Relaxed crystal structures

Ti3O5 (Cmc21), relaxed in r2SCAN+U:
{"group": "Cmc2_1", "cell": {"a": 3.851, "b": 9.882, "c": 9.979}, "sites": [["Ti", "4a", 0, 0.1913, 0.249], ["Ti", "4a", 0, 0.1372, 0.5624], ["Ti", "4a", 0, 0.1389, 0.9362], ["O", "4a", 0, 0.7677, 0.2547], ["O", "4a", 0, 0.0489, 0.1133], ["O", "4a", 0, 0.0392, 0.3813], ["O", "4a", 0, 0.3018, 0.0698], ["O", "4a", 0, 0.3106, 0.4277]]}

Ti2O3 (C2/m), relaxed in r2SCAN+U:
{"group": "C2/m", "cell": {"a": 11.485, "b": 3.039, "c": 6.629, "beta": 106.41}, "sites": [["Ti", "4i", 0.1422, 0, 0.8243], ["Ti", "4i", 0.3542, 0, 0.6768], ["O", "4i", 0.2058, 0, 0.1374], ["O", "4i", 0.162, 0, 0.5398], ["O", "4i", 0.4759, 0, 0.2098]]}
